Relaxed point defects in LuO2 (C2/m)

Each is one defect in a periodic cell, named by the atoms that it adds and removes. Nearby atoms may have rearranged, and its site needn't be the most stable one. Unless it was free, the lattice is the bulk crystal's, which may come from another functional.

One interstitial Li atom (LiLu24O48, charge -2, atomic moments summing to 0.9 μB), loosely relaxed in r2SCAN:
73
Lattice="7.3704 0 -6.0024 -3.3811 8.9419 -0.0008 6.1539 7.1535 6.0054" pbc="T T T"
O 6.288 3.593 -5.104
O 2.883 8.923 -5.088
Lu 5.115 1.793 -4.59
Lu 5.05 5.329 -4.637
Lu 4.993 8.857 -4.624
O 7.781 5.363 -3.331
O 4.355 7.101 -3.257
O 4.395 10.743 -3.326
O 4.382 3.574 -3.242
O 0.988 8.951 -3.247
O 7.772 9.019 -3.237
O 6.437 1.811 -2.676
O 3.021 3.567 -2.66
O 6.429 5.348 -2.711
O 6.392 8.937 -2.721
O 3.01 7.08 -2.641
O 6.759 12.48 -2.637
Lu 9.107 5.338 -1.453
Lu 5.723 10.76 -1.452
Lu 5.753 7.195 -1.36
Lu 2.349 8.895 -1.35
Lu 5.641 3.592 -1.275
Lu 9.098 8.929 -1.32
Lu 2.362 1.837 -1.238
Lu 2.377 5.287 -1.208
Lu 8.715 12.514 -1.231
O 7.859 3.583 -0.918
O 4.569 5.492 -0.918
O 7.883 7.144 -0.858
O 1.045 7.159 -0.876
O 4.49 8.959 -0.873
O 1.169 10.626 -0.929
O 1.013 3.563 -0.842
O 11.224 8.927 -0.847
O 7.804 10.602 -0.762
O 7.766 14.371 -0.713
O 3.391 3.602 0.337
O 9.127 5.383 0.839
O -1.133 7.108 0.872
O 5.705 7.188 0.906
O 9.114 8.925 0.939
O 2.311 8.994 0.888
O -1.12 10.46 0.939
O 5.716 10.704 0.88
O 9.003 12.487 0.944
O 2.264 5.646 0.982
O 2.495 12.52 0.997
Lu 4.42 5.339 1.338
Lu 1.016 10.822 1.3
Lu 4.64 12.539 1.261
Lu 1.39 3.583 1.409
Lu 7.847 7.121 1.419
Lu 1 7.261 1.385
Lu 4.447 8.961 1.372
Lu 7.835 10.661 1.47
Lu 7.825 14.314 1.48
O 3.968 14.248 2.633
O 3.753 7.225 2.709
O 7.143 8.921 2.799
O 3.707 10.815 2.775
O 7.148 12.474 2.796
Li 3.11 12.675 3.123
O 2.401 7.207 3.303
O 9.168 7.208 3.35
O 5.755 8.953 3.312
O 2.298 10.839 3.286
O 5.774 12.45 3.338
O 5.348 5.171 3.37
Lu 5.061 7.091 4.608
Lu 5.055 14.305 4.618
Lu 5.065 10.722 4.705
O 7.179 7.119 5.111
O 3.705 12.516 5.076

One interstitial Li atom (LiLu24O48, atomic moments summing to 0.9 μB), loosely relaxed in r2SCAN:
73
Lattice="7.3704 0 -6.0024 -3.3811 8.9419 -0.0008 6.1539 7.1535 6.0054" pbc="T T T"
O 6.297 3.581 -5.129
O 2.929 8.944 -5.127
Lu 5.067 8.926 -4.657
Lu 5.072 1.783 -4.638
Lu 5.066 5.359 -4.64
O 4.379 3.569 -3.278
O 7.735 5.372 -3.324
O 4.367 7.149 -3.291
O 7.748 8.941 -3.302
O 1.001 8.966 -3.281
O 4.366 10.718 -3.311
O 6.397 1.792 -2.708
O 3.023 3.565 -2.69
O 9.771 3.565 -2.703
O 6.388 5.363 -2.713
O 3.023 7.153 -2.673
O 6.386 8.928 -2.728
Lu 2.312 1.782 -1.364
Lu 2.317 5.356 -1.362
Lu 9.072 5.411 -1.414
Lu 5.679 7.151 -1.362
Lu 2.299 8.944 -1.367
Lu 9.07 8.941 -1.363
Lu 5.698 10.696 -1.408
Lu 5.708 3.581 -1.349
Lu 8.924 12.538 -1.211
O 4.469 1.813 -0.867
O 1.083 3.569 -0.872
O 7.88 3.581 -0.938
O 4.472 5.347 -0.858
O 1.061 7.144 -0.905
O 7.819 7.162 -0.88
O 4.447 8.943 -0.885
O 11.209 8.946 -0.889
O 7.825 10.695 -0.856
O 11.163 5.391 -0.799
O 9.149 5.405 0.801
O 5.731 10.682 0.849
O 2.307 5.375 0.889
O -1.096 7.133 0.85
O 5.677 7.167 0.889
O 2.301 8.941 0.874
O 9.084 8.924 0.886
O -1.077 10.715 0.875
O 2.398 12.513 0.942
O 9.052 12.517 0.953
Lu 4.682 12.54 1.234
Lu 1.047 7.157 1.34
Lu 1.078 3.573 1.368
Lu 4.461 5.39 1.416
Lu 7.829 7.113 1.394
Lu 4.449 8.951 1.364
Lu 1.065 10.713 1.353
Lu 7.855 10.682 1.408
Lu 7.849 14.343 1.419
O 4.005 14.208 2.556
O 3.734 7.203 2.693
O 7.135 8.923 2.726
O 3.769 10.81 2.708
O 0.362 12.46 2.689
O 7.156 12.494 2.701
Li 2.909 12.671 2.805
O 2.378 7.182 3.268
O 9.182 7.19 3.307
O 5.769 8.944 3.29
O 2.391 10.809 3.276
O 5.812 12.447 3.305
O 5.517 5.291 3.428
Lu 5.083 7.127 4.611
Lu 5.081 10.718 4.642
Lu 5.04 14.295 4.559
O 7.228 7.149 5.104
O 3.775 12.498 5.092

One interstitial Al atom (AlLu24O48, charge +3), loosely relaxed in r2SCAN:
73
Lattice="7.3704 0 -6.0024 -3.3811 8.9419 -0.0008 6.1539 7.1535 6.0054" pbc="T T T"
O 6.269 3.657 -5.164
O 6.304 0.044 -5.116
Lu 5.052 8.923 -4.655
Lu 5.075 1.815 -4.629
Lu 5.018 5.367 -4.602
O 4.368 3.586 -3.266
O 7.741 5.367 -3.326
O 4.342 7.139 -3.295
O 7.752 8.929 -3.313
O 0.984 8.997 -3.255
O 4.368 10.738 -3.342
O 6.389 8.886 -2.755
O 6.412 1.803 -2.714
O 3.014 3.57 -2.682
O 6.388 5.349 -2.737
O 3.005 7.145 -2.668
O 9.897 3.579 -2.65
Lu 5.682 10.626 -1.457
Lu 2.317 1.79 -1.354
Lu 5.738 3.572 -1.396
Lu 2.3 5.355 -1.377
Lu 9.063 5.455 -1.448
Lu 5.675 7.124 -1.381
Lu -1.037 7.202 -1.353
Lu 9.074 8.917 -1.359
Lu 2.323 8.955 -1.356
Lu 8.663 12.528 -1.103
O 7.919 3.574 -0.979
O 1.078 3.568 -0.876
O 4.479 5.284 -0.851
O 1.08 7.167 -0.893
O 7.818 7.175 -0.895
O 4.454 8.902 -0.892
O 11.217 8.963 -0.887
O 4.496 1.855 -0.837
O 11.173 5.47 -0.829
O 7.796 10.636 -0.838
O 9.119 5.457 0.835
O -1.115 7.079 0.825
O 5.738 10.626 0.825
O 2.296 5.37 0.866
O 5.689 7.129 0.878
O 2.314 8.947 0.886
O 9.087 8.917 0.89
O -1.082 10.715 0.882
O 8.995 12.518 0.979
Lu 4.861 12.511 1.108
O 2.566 12.517 1.195
Lu 4.407 5.403 1.33
Lu 1.061 7.151 1.346
Lu 4.458 8.901 1.35
Lu 1.033 10.676 1.335
Lu 1.077 3.583 1.366
Lu 7.834 7.17 1.353
Lu 7.847 10.639 1.447
Lu 7.849 14.413 1.45
O 7.026 12.516 2.649
O 3.775 7.136 2.704
O 7.127 8.91 2.745
O 3.802 10.799 2.731
O 0.462 12.516 2.664
O 3.801 14.234 2.728
Al 3.059 12.518 2.988
O 5.741 5.305 3.249
O 2.409 7.18 3.25
O 9.155 7.163 3.306
O 5.762 8.956 3.294
O 2.361 10.791 3.251
O 5.709 12.519 3.33
Lu 5.077 7.19 4.652
Lu 5.121 10.694 4.662
O 3.576 12.517 4.781
O 7.221 7.145 5.109

One interstitial Al atom (AlLu24O48, charge +1, atomic moments summing to 1.8 μB), relaxed in r2SCAN:
73
Lattice="7.3704 0 -6.0024 -3.3811 8.9419 -0.0008 6.1539 7.1535 6.0054" pbc="T T T"
O 6.328 0.033 -5.154
O 6.3 3.628 -5.169
Lu 5.101 1.808 -4.652
Lu 5.031 5.353 -4.682
Lu 5.068 8.909 -4.674
O 4.354 10.719 -3.35
O 4.384 3.587 -3.277
O 7.722 5.378 -3.332
O 4.346 7.127 -3.312
O 7.718 8.908 -3.303
O 1.02 8.993 -3.265
O 6.405 1.814 -2.699
O 3.031 3.563 -2.678
O 6.369 5.355 -2.734
O 3.015 7.162 -2.663
O 6.353 8.888 -2.748
O 9.764 3.582 -2.594
Lu 2.332 1.777 -1.351
Lu 2.277 5.361 -1.383
Lu 9.017 5.478 -1.43
Lu 5.65 7.133 -1.359
Lu 9.084 8.984 -1.393
Lu 5.638 10.628 -1.437
Lu 5.72 3.589 -1.329
Lu 2.303 8.973 -1.339
Lu 8.586 12.516 -1.188
O 1.109 3.538 -0.863
O 7.894 3.584 -0.911
O 1.089 7.205 -0.884
O 7.788 7.2 -0.879
O 4.425 8.908 -0.859
O 11.234 8.942 -0.922
O 4.489 1.85 -0.826
O 4.452 5.314 -0.841
O 11.106 5.482 -0.811
O 7.725 10.606 -0.814
O 9.184 5.487 0.804
O -1.106 7.091 0.818
O 5.805 10.608 0.801
O 2.272 5.399 0.854
O 5.673 7.15 0.916
O 9.118 8.892 0.871
O 2.306 8.968 0.92
O -1.088 10.677 0.876
O 9.012 12.51 0.907
O 2.451 12.525 1.12
Lu 4.948 12.516 1.183
Lu 1.051 7.162 1.344
Lu 1.102 3.578 1.374
Lu 4.414 5.401 1.388
Lu 7.824 7.108 1.386
Lu 4.448 8.987 1.403
Lu 7.893 10.613 1.423
Lu 1.05 10.706 1.4
Lu 7.887 14.408 1.426
O 3.582 3.583 2.543
O 4.064 10.991 2.599
O 7.137 12.511 2.58
O 4.065 14.044 2.595
O 3.743 7.185 2.696
O 7.159 8.894 2.742
Al 3.079 12.517 2.995
O 2.38 7.198 3.255
O 9.19 7.185 3.297
O 5.795 8.909 3.3
O 5.477 5.103 3.395
O 2.095 10.988 3.398
O 5.961 12.51 3.463
Lu 5.09 7.108 4.592
Lu 5.119 10.69 4.608
Lu 5.106 14.329 4.595
O 3.703 12.51 4.874
O 7.232 7.125 5.076

One interstitial Al atom (AlLu24O48, charge -1), loosely relaxed in r2SCAN:
73
Lattice="7.3704 0 -6.0024 -3.3811 8.9419 -0.0008 6.1539 7.1535 6.0054" pbc="T T T"
O 6.315 3.607 -5.135
Lu 5.103 1.8 -4.679
Lu 5.009 5.339 -4.728
Lu 5.055 8.869 -4.696
O 7.725 5.39 -3.362
O 4.353 10.695 -3.383
O 4.345 3.602 -3.295
O 4.314 7.089 -3.3
O 7.712 8.923 -3.283
O 1.032 8.986 -3.28
O 6.375 5.374 -2.75
O 6.332 8.863 -2.771
O 6.408 1.81 -2.722
O 2.986 3.6 -2.688
O 2.961 7.129 -2.687
O 9.79 3.583 -2.543
Lu 5.612 10.591 -1.451
Lu 8.977 5.532 -1.443
Lu 9.096 9.062 -1.41
Lu 2.349 1.754 -1.336
Lu 5.711 3.603 -1.347
Lu 2.277 5.38 -1.313
Lu 5.651 7.134 -1.339
Lu 2.309 8.995 -1.334
Lu 8.371 12.519 -1.273
O 7.886 3.585 -1.009
O 4.492 1.853 -0.851
O 7.772 7.255 -0.889
O 4.406 8.869 -0.861
O 11.255 8.947 -0.93
O 1.181 3.484 -0.769
O 4.473 5.334 -0.833
O 11.029 5.549 -0.79
O 1.126 7.297 -0.814
O 7.664 10.536 -0.789
O 9.117 5.516 0.71
O 5.755 10.584 0.702
O -1.098 7.084 0.844
O 12.471 7.153 0.842
O 8.97 12.509 0.822
O 2.274 5.468 0.858
O 9.123 8.906 0.878
O -1.073 10.58 0.866
O 5.696 7.15 0.956
O 2.34 9.034 0.959
O 2.456 12.531 0.974
Lu 4.859 12.514 1.132
Lu 1.156 3.563 1.398
Lu 4.466 5.38 1.437
Lu 7.845 7.082 1.411
Lu 1.054 7.208 1.365
Lu 7.834 10.627 1.389
Lu 1.087 10.758 1.438
Lu 7.813 14.379 1.385
Lu 4.468 9.052 1.463
O 3.357 3.588 2.306
O 6.897 12.506 2.38
O 3.747 7.203 2.698
O 7.173 8.899 2.747
O 4.279 11.106 2.671
O 4.27 13.896 2.662
Al 3.187 12.504 3.199
O 2.381 7.246 3.255
O 9.208 7.195 3.299
O 5.819 8.866 3.338
O 1.981 11.12 3.426
O 1.988 13.914 3.429
O 6.361 12.498 3.752
Lu 5.094 7.018 4.569
Lu 5.19 10.686 4.612
Lu 5.163 14.302 4.581
O 3.821 12.49 4.99
O 3.858 16.022 5.055

One interstitial Al atom (AlLu24O48, charge -3), loosely relaxed in r2SCAN:
73
Lattice="7.3704 0 -6.0024 -3.3811 8.9419 -0.0008 6.1539 7.1535 6.0054" pbc="T T T"
O 6.248 3.615 -5.1
Lu 4.994 5.325 -4.69
Lu 4.987 8.821 -4.655
Lu 5.111 1.805 -4.625
O 7.707 5.39 -3.352
O 4.336 10.704 -3.384
O 4.276 7.072 -3.258
O 1.005 8.945 -3.252
O 4.322 3.605 -3.234
O 7.72 8.987 -3.23
O 6.331 8.886 -2.751
O 6.398 1.806 -2.694
O 6.361 5.373 -2.721
O 2.959 3.603 -2.631
O 2.923 7.041 -2.64
O 6.569 12.499 -2.569
Lu 9.02 5.426 -1.498
Lu 5.642 10.698 -1.497
Lu -1.001 7.147 -1.385
Lu 9.097 9.035 -1.368
Lu 5.72 7.194 -1.323
Lu 2.349 8.922 -1.318
Lu 8.369 12.501 -1.28
Lu 2.387 1.808 -1.213
Lu 5.61 3.608 -1.244
Lu 2.336 5.277 -1.122
O 7.792 3.588 -0.985
O 4.54 5.496 -0.875
O 7.838 7.234 -0.883
O 4.442 8.905 -0.856
O 11.248 8.937 -0.899
O 1.179 10.652 -0.914
O 11.069 5.538 -0.758
O 1.067 3.449 -0.718
O 1.104 7.275 -0.744
O 7.698 10.515 -0.748
O 3.432 3.606 0.447
O 9.131 5.487 0.689
O 5.767 10.61 0.687
O -1.142 7.075 0.88
O 12.424 7.15 0.876
O 9.129 8.896 0.924
O 8.961 12.486 0.859
O 2.234 5.622 1.039
O 5.732 7.172 0.967
O 2.349 9.059 0.974
O -1.102 10.431 0.97
O 2.603 12.542 1.083
Lu 4.862 12.514 1.131
Lu 4.424 5.349 1.392
Lu 7.866 7.059 1.436
Lu 0.997 7.284 1.425
Lu 7.83 10.627 1.424
Lu 1.044 10.827 1.391
Lu 7.812 14.344 1.417
Lu 1.37 3.559 1.475
Lu 4.471 9.071 1.456
O 6.844 12.49 2.385
O 3.757 7.224 2.704
O 4.282 11.102 2.701
O 4.282 13.929 2.696
O 7.185 8.897 2.804
Al 3.142 12.521 3.11
O 2.398 7.257 3.289
O 5.808 8.883 3.344
O 1.911 13.893 3.349
O 9.186 7.211 3.351
O 1.925 11.159 3.353
O 6.442 12.507 3.8
Lu 5.076 7.036 4.575
Lu 5.149 10.705 4.658
O 3.758 12.516 4.98
O 3.824 16.019 5.086

One interstitial Al atom (AlLu24O48, charge -2, atomic moments summing to 0.9 μB), relaxed in r2SCAN:
73
Lattice="7.3704 0 -6.0024 -3.3811 8.9419 -0.0008 6.1539 7.1535 6.0054" pbc="T T T"
O 6.226 3.62 -5.109
Lu 4.994 5.334 -4.672
Lu 4.99 8.83 -4.652
Lu 5.105 1.805 -4.611
O 7.712 5.376 -3.353
O 4.346 10.715 -3.377
O 4.283 7.079 -3.261
O 4.317 3.606 -3.226
O 0.999 8.954 -3.248
O 7.741 9.009 -3.224
O 6.407 1.815 -2.69
O 6.365 5.359 -2.723
O 6.35 8.897 -2.75
O 2.955 3.602 -2.624
O 2.93 7.046 -2.642
O 6.625 12.468 -2.576
Lu 9.042 5.412 -1.509
Lu 5.646 10.701 -1.497
Lu -0.992 7.166 -1.378
Lu 5.602 3.612 -1.251
Lu 5.723 7.183 -1.341
Lu 2.354 8.92 -1.328
Lu 9.09 8.985 -1.341
Lu 8.423 12.516 -1.254
Lu 2.383 1.808 -1.214
Lu 2.311 5.28 -1.137
O 7.806 3.587 -0.983
O 4.525 5.496 -0.886
O 7.842 7.209 -0.887
O 4.46 8.91 -0.861
O 11.239 8.932 -0.892
O 1.187 10.65 -0.904
O 1.105 7.258 -0.767
O 7.707 10.534 -0.761
O 1.05 3.442 -0.708
O 11.091 5.517 -0.747
O 3.441 3.601 0.441
O 9.134 5.484 0.676
O 5.761 10.622 0.755
O -1.14 7.079 0.877
O 12.421 7.156 0.882
O 9.118 8.896 0.928
O 8.961 12.489 0.876
O 2.223 5.616 1.029
O 5.732 7.16 0.954
O 2.351 9.046 0.958
O -1.088 10.425 0.964
Lu 4.852 12.539 1.113
O 2.607 12.558 1.11
Lu 4.402 5.354 1.375
Lu 7.867 7.061 1.435
Lu 0.998 7.283 1.42
Lu 4.475 8.998 1.411
Lu 7.842 10.63 1.447
Lu 1.044 10.822 1.368
Lu 7.811 14.355 1.431
Lu 1.386 3.552 1.474
O 6.836 12.506 2.395
O 3.755 7.214 2.705
O 4.14 11.053 2.688
O 4.298 13.957 2.683
O 7.172 8.904 2.806
Al 3.141 12.642 3.102
O 5.273 4.968 3.342
O 2.399 7.247 3.29
O 5.79 8.917 3.331
O 9.181 7.221 3.353
O 2.064 11.1 3.376
O 6.362 12.452 3.786
Lu 5.072 7.059 4.582
Lu 5.131 10.697 4.697
O 3.734 12.542 4.952
O 3.816 16.025 5.085

One interstitial Al atom (AlLu24O48, atomic moments summing to 0.9 μB), loosely relaxed in r2SCAN:
73
Lattice="7.3704 0 -6.0024 -3.3811 8.9419 -0.0008 6.1539 7.1535 6.0054" pbc="T T T"
O 6.323 3.613 -5.135
Lu 5.108 1.807 -4.666
Lu 5.007 5.335 -4.734
Lu 5.058 8.891 -4.682
O 4.336 10.703 -3.384
O 4.352 3.606 -3.293
O 7.722 5.393 -3.346
O 4.304 7.09 -3.317
O 7.707 8.917 -3.289
O 1.021 8.974 -3.282
O 6.331 8.856 -2.769
O 6.397 1.808 -2.71
O 2.992 3.599 -2.693
O 6.367 5.369 -2.749
O 2.956 7.129 -2.692
O 9.747 3.585 -2.561
Lu 5.595 10.576 -1.461
Lu 8.972 5.524 -1.433
Lu 5.644 7.13 -1.353
Lu -1.012 7.17 -1.381
Lu 9.097 9.051 -1.412
Lu 2.355 1.766 -1.338
Lu 5.703 3.599 -1.344
Lu 2.247 5.382 -1.335
Lu 2.298 8.986 -1.332
Lu 8.369 12.484 -1.304
O 7.877 3.58 -0.988
O 11.052 5.527 -0.853
O 7.776 7.246 -0.889
O 4.395 8.86 -0.867
O 11.262 8.951 -0.927
O 4.49 1.852 -0.837
O 1.176 3.5 -0.795
O 4.457 5.327 -0.833
O 1.107 7.287 -0.804
O 7.655 10.544 -0.802
O 5.753 10.588 0.692
O 9.127 5.496 0.773
O -1.106 7.091 0.844
O 12.471 7.16 0.842
O 8.969 12.495 0.793
O 2.283 5.443 0.859
O 5.693 7.153 0.94
O 9.127 8.915 0.869
O -1.075 10.635 0.892
O 2.332 9.027 0.965
O 2.459 12.514 1.042
Lu 4.866 12.496 1.127
Lu 1.137 3.576 1.395
Lu 4.468 5.392 1.395
Lu 7.842 7.127 1.375
Lu 1.059 7.196 1.373
Lu 4.467 9.037 1.444
Lu 7.839 10.625 1.384
Lu 1.074 10.748 1.435
Lu 7.845 14.374 1.375
O 3.472 3.635 2.443
O 6.94 12.5 2.397
O 3.757 7.18 2.704
O 7.178 8.902 2.741
O 4.309 11.084 2.655
O 4.113 13.969 2.653
Al 3.196 12.39 3.184
O 2.391 7.228 3.259
O 9.194 7.177 3.292
O 5.823 8.871 3.324
O 2.004 11.067 3.446
O 2.148 13.964 3.434
O 6.276 12.56 3.712
Lu 5.097 7.079 4.596
Lu 5.209 10.68 4.619
O 3.841 12.478 4.96
O 3.863 16.054 5.074

One interstitial Al atom (AlLu24O48, charge +2, atomic moments summing to 0.9 μB), relaxed in r2SCAN:
73
Lattice="7.3704 0 -6.0024 -3.3811 8.9419 -0.0008 6.1539 7.1535 6.0054" pbc="T T T"
O 6.273 3.635 -5.167
O 6.315 0.026 -5.14
Lu 5.064 8.915 -4.671
Lu 5.078 1.801 -4.639
Lu 5.033 5.369 -4.647
O 4.377 3.585 -3.279
O 7.722 5.372 -3.341
O 4.356 7.137 -3.304
O 7.752 8.938 -3.307
O 1.01 8.993 -3.263
O 4.359 10.719 -3.342
O 6.384 8.893 -2.754
O 6.404 1.804 -2.713
O 3.024 3.564 -2.686
O 9.793 3.563 -2.653
O 6.373 5.356 -2.74
O 3.027 7.15 -2.657
Lu 2.318 1.788 -1.356
Lu 5.721 3.587 -1.376
Lu 2.309 5.351 -1.37
Lu 9.035 5.446 -1.449
Lu 5.668 7.125 -1.37
Lu 9.061 8.92 -1.358
Lu 2.318 8.963 -1.357
Lu 5.671 10.632 -1.449
Lu 8.663 12.538 -1.143
O 7.89 3.574 -0.955
O 1.089 3.557 -0.867
O 1.097 7.172 -0.896
O 7.803 7.167 -0.877
O 4.448 8.907 -0.88
O 11.208 8.947 -0.904
O 4.495 1.857 -0.835
O 4.471 5.301 -0.834
O 11.112 5.455 -0.787
O 7.785 10.634 -0.85
O 9.178 5.452 0.791
O -1.101 7.093 0.811
O 5.749 10.638 0.833
O 2.286 5.372 0.878
O 5.677 7.138 0.903
O 9.091 8.894 0.887
O 2.318 8.96 0.894
O -1.084 10.697 0.871
O 9.017 12.512 0.948
Lu 4.863 12.535 1.138
O 2.512 12.548 1.168
Lu 1.054 7.157 1.342
Lu 1.044 10.697 1.35
Lu 1.076 3.572 1.368
Lu 4.406 5.402 1.39
Lu 7.827 7.114 1.392
Lu 4.465 8.927 1.36
Lu 7.867 10.629 1.431
Lu 7.874 14.393 1.456
O 0.326 12.448 2.635
O 4.099 14.129 2.59
O 3.737 7.186 2.693
O 7.128 8.908 2.739
O 3.791 10.91 2.737
O 7.117 12.495 2.653
Al 3.078 12.72 3
O 2.379 7.186 3.256
O 9.189 7.201 3.314
O 5.761 8.944 3.295
O 2.365 10.907 3.263
O 5.437 5.189 3.409
O 5.829 12.44 3.36
Lu 5.08 7.129 4.612
Lu 5.13 14.347 4.596
Lu 5.114 10.688 4.651
O 3.644 12.546 4.832
O 7.227 7.135 5.083

One interstitial P atom (Lu24O48P, charge -1), loosely relaxed in r2SCAN:
73
Lattice="7.3704 0 -6.0024 -3.3811 8.9419 -0.0008 6.1539 7.1535 6.0054" pbc="T T T"
O 6.294 0.018 -5.108
O 6.293 3.564 -5.06
Lu 5.077 1.765 -4.551
Lu 5.017 5.3 -4.576
Lu 4.996 8.899 -4.593
O 4.289 7.112 -3.286
O 1.013 8.928 -3.252
O 4.31 10.701 -3.256
O 4.353 3.548 -3.169
O 7.7 5.307 -3.226
O 7.694 8.856 -3.219
O 2.945 7.138 -2.672
O 6.325 8.895 -2.692
O 6.351 1.846 -2.63
O 2.973 3.527 -2.638
O 6.343 5.307 -2.633
O 6.57 12.43 -2.602
Lu 9.123 5.223 -1.409
Lu 2.149 5.321 -1.402
Lu 5.678 7.17 -1.356
Lu 5.721 10.73 -1.421
Lu 2.295 1.731 -1.326
Lu -1.086 7.133 -1.279
Lu 9.094 8.83 -1.327
Lu 2.279 8.952 -1.346
Lu 8.89 12.423 -1.343
Lu 5.629 3.649 -1.106
O 4.288 5.477 -0.984
O 7.828 7.092 -0.899
O 4.394 8.974 -0.911
O 1.053 3.472 -0.797
O 1.033 7.162 -0.843
O 11.234 8.872 -0.821
O 7.874 10.577 -0.833
O 1.064 10.696 -0.823
O 7.896 14.308 -0.793
O 4.448 12.376 -0.742
O 6.497 5.099 0.744
O 2.105 5.37 0.847
O 5.871 14.328 0.807
O 5.597 7.372 0.855
O 9.109 8.832 0.914
O 2.243 8.873 0.896
O -1.136 10.617 0.926
O 5.827 10.6 0.867
O 9.017 12.434 0.916
O 4.729 3.619 1.041
O -1.143 7.105 0.96
Lu 4.165 5.674 1.17
Lu 7.792 7.036 1.338
Lu 4.391 9.036 1.348
Lu 0.975 7.125 1.414
Lu 0.956 10.578 1.42
Lu 7.919 10.569 1.407
Lu 5.011 12.473 1.401
Lu 7.92 14.334 1.39
Lu 1.127 3.512 1.505
P 2.92 13.415 2.227
O 7.067 12.451 2.636
O 3.695 7.287 2.714
O 7.153 8.846 2.769
O 3.737 10.605 2.801
O 4.083 14.371 2.833
O 5.143 5.133 3.08
O 2.354 7.094 3.3
O 9.189 7.177 3.322
O 5.771 8.928 3.289
O 2.348 10.656 3.307
O 5.86 12.422 3.52
Lu 5.052 7.116 4.603
Lu 5.039 10.665 4.721
O 3.763 12.496 5.164
O 3.795 16.033 5.166

One interstitial P atom (Lu24O48P, charge +1), loosely relaxed in r2SCAN:
73
Lattice="7.3704 0 -6.0024 -3.3811 8.9419 -0.0008 6.1539 7.1535 6.0054" pbc="T T T"
O 6.317 3.542 -5.057
O 2.949 8.887 -5.114
Lu 5.061 1.738 -4.652
Lu 5.105 5.351 -4.578
Lu 5.081 8.939 -4.583
O 4.382 3.566 -3.318
O 7.795 5.356 -3.28
O 0.939 8.892 -3.276
O 7.775 8.916 -3.287
O 4.402 10.715 -3.296
O 4.41 7.119 -3.212
O 6.408 1.65 -2.793
O 3.059 3.624 -2.66
O 9.776 3.62 -2.737
O 6.425 8.952 -2.705
O 6.457 5.365 -2.635
O 3.045 7.08 -2.646
Lu 5.811 3.384 -1.577
Lu 2.35 1.789 -1.375
Lu 2.301 8.875 -1.384
Lu 9.141 9.002 -1.358
Lu 5.789 10.724 -1.364
Lu 2.306 5.358 -1.295
Lu 5.773 7.262 -1.321
Lu 9.201 12.535 -1.299
Lu 8.862 5.385 -1.18
O 11.115 5.38 -1.012
O 1.102 3.589 -0.859
O 1.026 7.097 -0.869
O 7.914 7.3 -0.901
O 4.438 9.033 -0.938
O 1.097 10.668 -0.937
O 4.493 12.383 -0.915
O 4.617 5.244 -0.799
O -2.225 8.998 -0.799
O 11.266 8.959 -0.825
O 7.915 10.743 -0.814
O 6.792 5.387 0.411
O 5.601 3.432 0.723
P 5.298 5.039 0.664
O 5.735 7.527 0.821
O 2.287 8.893 0.849
O 2.315 5.371 0.946
O -1.099 7.152 0.897
O 9.09 8.957 0.911
O -1.057 10.738 0.887
O 5.747 10.804 0.885
O 9.117 12.563 0.914
O 5.769 14.295 0.985
Lu 1.028 7.151 1.343
Lu 4.444 9.066 1.331
Lu 1.039 10.621 1.339
Lu 1.064 3.548 1.355
Lu 7.793 7.225 1.359
Lu 7.881 10.754 1.402
Lu 4.515 12.522 1.35
Lu 7.869 14.298 1.402
Lu 3.73 5.417 2.626
O 3.783 10.825 2.713
O 7.187 8.988 2.755
O 7.132 12.547 2.787
O 3.795 7.543 2.895
O 0.416 12.2 2.881
O 9.1 7.086 3.288
O 2.398 7.172 3.26
O 5.821 8.968 3.307
O 2.413 10.792 3.252
O 5.739 12.557 3.292
O 2.608 14.305 3.482
Lu 5.224 7.168 4.685
Lu 5.116 10.712 4.654
Lu 4.983 14.297 4.67
O 3.926 12.448 5.219

One interstitial P atom (Lu24O48P, charge +3), loosely relaxed in r2SCAN:
73
Lattice="7.3704 0 -6.0024 -3.3811 8.9419 -0.0008 6.1539 7.1535 6.0054" pbc="T T T"
O 6.329 3.536 -5.07
O 2.942 8.963 -5.087
Lu 5.105 5.375 -4.6
Lu 5.095 8.918 -4.637
O 4.254 3.606 -3.446
O 7.725 5.298 -3.221
O 4.346 7.207 -3.205
O 7.792 8.957 -3.211
O 4.775 10.729 -3.244
O 2.972 7.212 -2.654
O 5.851 1.764 -2.604
O 3.056 3.592 -2.564
O 9.841 3.632 -2.613
O 6.385 5.271 -2.592
O 6.451 8.89 -2.6
P 3.856 10.71 -2.062
Lu 5.218 3.63 -1.353
Lu 9.174 5.452 -1.442
Lu 5.769 7.073 -1.426
Lu 1.857 8.837 -1.376
Lu 9.189 8.913 -1.357
Lu 6.299 10.737 -1.378
Lu 2.209 1.764 -1.34
Lu 2.245 5.407 -1.343
Lu 9.203 12.6 -1.347
O 4.159 9.451 -1.201
O 4.143 11.965 -1.191
O 1.084 3.595 -0.867
O 11.273 5.415 -0.901
O 7.889 7.143 -0.911
O -2.301 8.901 -0.862
O 11.276 8.945 -0.898
O 4.361 5.486 -0.836
O 0.928 7.04 -0.809
O 8.204 10.762 -0.768
O 0.901 10.698 -0.745
O 5.818 10.725 0.739
O 5.633 14.145 0.714
O 5.669 3.617 0.829
O 5.671 7.292 0.758
O 2.311 8.891 0.839
O 2.317 5.368 0.95
O 9.078 8.879 0.877
O -1.071 10.721 0.874
O 9.133 12.6 0.905
O -1.076 7.157 0.958
Lu 7.853 7.129 1.334
Lu 11.189 8.917 1.303
Lu 7.848 14.283 1.336
Lu 1.125 3.581 1.356
Lu 4.47 5.431 1.397
Lu 1.064 7.126 1.428
Lu 4.467 8.995 1.402
Lu 1.069 10.73 1.404
Lu 4.445 12.458 1.367
Lu 7.988 10.744 1.467
O 3.783 14.277 2.638
O 7.021 15.999 2.552
O 3.812 7.206 2.71
O 7.168 8.927 2.665
O 3.806 10.729 2.698
O 7.148 12.53 2.703
O 0.432 12.53 2.774
O 5.771 12.493 3.239
O 5.832 5.405 3.273
O 2.461 7.177 3.284
O 5.817 8.96 3.266
O 2.455 10.745 3.278
O 9.163 7.111 3.361
Lu 5.126 7.178 4.646
Lu 5.002 14.26 4.631
Lu 5.118 10.729 4.653
O 3.907 12.486 5.166
